Relaxed crystal structures

Ba3Zr2O6 (I4/mmm), relaxed in r2SCAN:
{"group": "I4/mmm", "cell": {"a": 4.203, "c": 21.798}, "sites": [["Ba", "2a", 0, 0, 0], ["Ba", "4e", 0, 0, 0.185], ["Zr", "4e", 0, 0, 0.402], ["O", "4e", 0, 0, 0.3066], ["O", "8g", 0, 0.5, 0.0953]]}

Ba2Zr2O5 (P4/mmm), relaxed in r2SCAN:
{"group": "P4/mmm", "cell": {"a": 4.203, "c": 8.315}, "sites": [["Ba", "1a", 0, 0, 0], ["Ba", "1b", 0, 0, 0.5], ["Zr", "2h", 0.5, 0.5, 0.2527], ["O", "1c", 0.5, 0.5, 0], ["O", "4i", 0, 0.5, 0.2549]]}

BaZrO3 (Pm-3m), no spin, relaxed in r2SCAN:
{"group": "Pm-3m", "cell": {"a": 4.205}, "sites": [["Ba", "1a", 0, 0, 0], ["Zr", "1b", 0.5, 0.5, 0.5], ["O", "3c", 0, 0.5, 0.5]]}
